Relaxed surfaces of AlCo5Si2 (Immm)

Miller indices refer to the conventional cell with roughly a = 2.8 Å, b = 3.9 Å, c = 15.6 Å. A slab's termination, or an adsorbate's site, needn't be the most stable one. Unless it was free, the lattice is the bulk crystal's, which may come from another functional.

A (001) slab (2 Al, 10 Co and 4 Si atoms, net moment 7.6 μB), relaxed in PBEsol with the first 8 atoms held:
16
Lattice="2.7349 0 0 0 3.9186 0 0 0 27.8349" pbc="T T F"
Co 1.367 0 10.945
Si 0 1.959 11.001
Al 0 0 12.945
Co 1.367 1.959 12.945
Co 1.367 0 14.946
Si 0 1.959 14.889
Co 1.367 1.959 16.7
Co 0 0 17.07
Si 1.367 0 6.958
Co 0 1.959 7.142
Co 0 0 8.831
Co 1.367 1.959 9.158
Co 0 1.959 18.777
Si 1.367 0 18.902
Co 0 0 20.681
Al 1.367 1.959 21.045

A (114) slab (6 Al, 30 Co and 12 Si atoms, net moment 21.5 μB), relaxed in PBEsol:
48
Lattice="4.7786 0 0 0.7412 9.0667 0 0 0 23.948" pbc="T T F"
Al 0.752 5.688 6.876
Si 2.495 3.413 7.031
Si 3.921 7.895 6.992
Co 3.932 1.008 7.139
Co 3.132 5.711 7.148
Co 4.832 3.336 7.198
Co 1.543 8.013 7.247
Co 1.537 1.264 7.264
Co 1.604 4.602 9.048
Al 4.004 4.614 9.016
Si 2.417 6.805 9.003
Co 3.191 8.96 8.972
Co 3.235 2.284 9.075
Si 0.866 2.382 9.09
Co 4.811 6.903 9.078
Co 0.06 0.234 9.159
Co 1.658 7.863 10.894
Co 1.684 1.208 10.993
Si 4.078 1.272 11.04
Al 2.454 3.521 10.997
Co 4.842 3.514 11.002
Si 0.843 5.752 10.964
Co 3.236 5.808 11.012
Co 4.043 8.21 11.091
Co 0.143 0.121 12.936
Co 3.316 2.415 12.946
Si 4.08 4.657 12.908
Co 4.855 6.785 12.857
Si 2.536 0.177 12.984
Al 0.925 2.408 12.951
Co 1.695 4.721 12.955
Co 2.462 7.133 13.054
Co 3.319 5.695 14.789
Co 1.775 1.327 14.9
Al 4.154 1.315 14.932
Si 2.513 3.546 14.858
Co 4.922 3.645 14.873
Co 4.088 8.093 14.87
Si 1.704 8.191 14.945
Co 0.929 6.036 14.976
Co 1.842 4.665 16.684
Co 2.577 6.983 16.701
Co 0.247 0.218 16.8
Co 3.326 2.593 16.75
Co 4.226 4.921 16.809
Si 0.884 2.516 16.917
Si 4.977 7.101 16.956
Al 2.627 0.241 17.072

A (112) slab (5 Al, 25 Co and 10 Si atoms, net moment 17.9 μB), relaxed in PBEsol with the first 16 atoms held:
40
Lattice="4.7786 0 0 -0.824 8.1924 0 0 0 24.3235" pbc="T T F"
Co 1.648 6.351 10.296
Al 4.037 6.351 10.296
Co 3.255 4.119 10.827
Si 0.865 4.174 10.842
Co 2.472 1.77 11.324
Co 0.083 2.125 11.425
Si 0.865 7.913 11.907
Co 3.255 7.968 11.922
Co 0.083 5.737 12.453
Al 2.472 5.737 12.453
Co 1.69 3.505 12.984
Si 4.079 3.56 12.999
Co 0.907 1.156 13.481
Co 3.296 1.511 13.582
Si -0.7 7.299 14.064
Co 1.69 7.354 14.079
Co 0.861 2.954 7.239
Co 3.254 3.149 7.286
Si 0.033 0.871 7.499
Co 2.439 1.006 7.785
Al 0.777 6.909 7.914
Co 3.169 7.039 8.21
Si 2.415 4.887 8.472
Co 0.037 4.709 8.695
Co 4.131 2.354 9.23
Co 1.752 2.774 9.308
Si 3.289 0.297 9.783
Co 0.908 0.387 9.784
Al 0.893 5.129 14.626
Co 3.291 5.132 14.596
Co 0.038 2.914 15.063
Si 2.412 2.981 15.102
Co 4.235 0.579 15.745
Co 1.845 0.773 15.761
Co 0.059 6.737 16.131
Si 2.402 6.718 16.303
Co 1.701 4.466 16.698
Al 4.087 4.583 16.967
Co 3.211 2.334 17.056
Si 0.796 2.303 17.175
